Relaxed crystal structures

Ti8BC3 (R-3m), no spin, relaxed in r2SCAN:
{"group": "R-3m", "cell": {"a": 6.212, "c": 14.474}, "sites": [["Ti", "18h", 0.1705, 0.8295, 0.0795], ["Ti", "6c", 0, 0, 0.2541], ["B", "3a", 0, 0, 0], ["C", "9e", 0.5, 0, 0]]}
